Relaxed crystal structures

CuAl2 (Fddd), relaxed in r2SCAN:
{"group": "Fddd", "origin": 2, "cell": {"a": 4.895, "b": 8.659, "c": 16.37}, "sites": [["Al", "16f", 0.125, 0.2902, 0.125], ["Al", "16g", 0.125, 0.125, 0.5427], ["Cu", "16g", 0.125, 0.125, -0.0014]]}

Mg2Zn (Fddd), relaxed in r2SCAN:
{"group": "Fddd", "origin": 2, "cell": {"a": 5.415, "b": 9.318, "c": 18.528}, "sites": [["Mg", "16f", 0.125, 0.2929, 0.125], ["Mg", "16g", 0.125, 0.125, 0.5421], ["Zn", "16g", 0.125, 0.125, -0.0005]]}

Ca2Mg (Fddd), relaxed in r2SCAN:
{"group": "Fddd", "origin": 2, "cell": {"a": 6.652, "b": 11.419, "c": 23.128}, "sites": [["Ca", "16f", 0.125, 0.2935, 0.125], ["Ca", "16g", 0.125, 0.125, 0.5433], ["Mg", "16g", 0.125, 0.125, 0.0003]]}

LiMgAl (Fddd), relaxed in r2SCAN:
{"group": "Fddd", "origin": 2, "cell": {"a": 5.582, "b": 9.509, "c": 18.625}, "sites": [["Mg", "16f", 0.125, 0.2943, 0.125], ["Li", "16g", 0.125, 0.125, 0.5388], ["Al", "16g", 0.125, 0.125, -0.0007]]}

HfSn2 (Fddd), relaxed in r2SCAN:
{"group": "Fddd", "origin": 2, "cell": {"a": 5.901, "b": 10.283, "c": 19.818}, "sites": [["Sn", "16f", 0.125, 0.2988, 0.125], ["Sn", "16g", 0.125, 0.125, 0.5293], ["Hf", "16g", 0.125, 0.125, -0.0019]]}

TiTlPb (Fddd), relaxed in r2SCAN:
{"group": "Fddd", "origin": 2, "cell": {"a": 5.846, "b": 10.127, "c": 19.851}, "sites": [["Pb", "16f", 0.125, 0.2889, 0.125], ["Tl", "16g", 0.125, 0.125, 0.5285], ["Ti", "16g", 0.125, 0.125, -0.0033]]}

HfPbBi (Fddd), relaxed in r2SCAN:
{"group": "Fddd", "origin": 2, "cell": {"a": 6.055, "b": 10.682, "c": 19.721}, "sites": [["Bi", "16f", 0.125, 0.3001, 0.125], ["Pb", "16g", 0.125, 0.125, 0.5377], ["Hf", "16g", 0.125, 0.125, 0]]}

TiBi2 (Fddd), relaxed in r2SCAN:
{"group": "Fddd", "origin": 2, "cell": {"a": 5.798, "b": 10.241, "c": 19.641}, "sites": [["Bi", "16f", 0.125, 0.292, 0.125], ["Bi", "16g", 0.125, 0.125, 0.5467], ["Ti", "16g", 0.125, 0.125, -0.0013]]}
